Relaxed crystal structures

KFeP (P4/nmm), relaxed in r2SCAN+rVV10:
{"group": "P4/nmm", "origin": 2, "cell": {"a": 3.837, "c": 10.659}, "sites": [["K", "2c", 0.25, 0.25, 0.2884], ["Fe", "2a", 0.75, 0.25, 0], ["P", "2c", 0.25, 0.25, 0.8798]]}

DyCoB (P4/nmm), relaxed in r2SCAN+rVV10:
{"group": "P4/nmm", "origin": 2, "cell": {"a": 3.508, "c": 7.512}, "sites": [["Dy", "2c", 0.25, 0.25, 0.2991], ["Co", "2a", 0.75, 0.25, 0], ["B", "2c", 0.25, 0.25, 0.8728]]}

CsFeAs (P4/nmm), relaxed in r2SCAN+rVV10:
{"group": "P4/nmm", "origin": 2, "cell": {"a": 4.049, "c": 12.439}, "sites": [["Cs", "2c", 0.25, 0.25, 0.2805], ["Fe", "2a", 0.75, 0.25, 0], ["As", "2c", 0.25, 0.25, 0.8895]]}

CsFeAs (P4/nmm), relaxed in r2SCAN+rVV10:
{"group": "P4/nmm", "origin": 2, "cell": {"a": 4.19, "c": 9.083}, "sites": [["Cs", "2c", 0.25, 0.25, 0.3454], ["Fe", "2a", 0.75, 0.25, 0], ["As", "2c", 0.25, 0.25, 0.8544]]}

KFeP (P4/nmm), relaxed in r2SCAN+rVV10:
{"group": "P4/nmm", "origin": 2, "cell": {"a": 4.033, "c": 7.554}, "sites": [["K", "2c", 0.25, 0.25, 0.3538], ["Fe", "2a", 0.75, 0.25, 0], ["P", "2c", 0.25, 0.25, 0.8362]]}
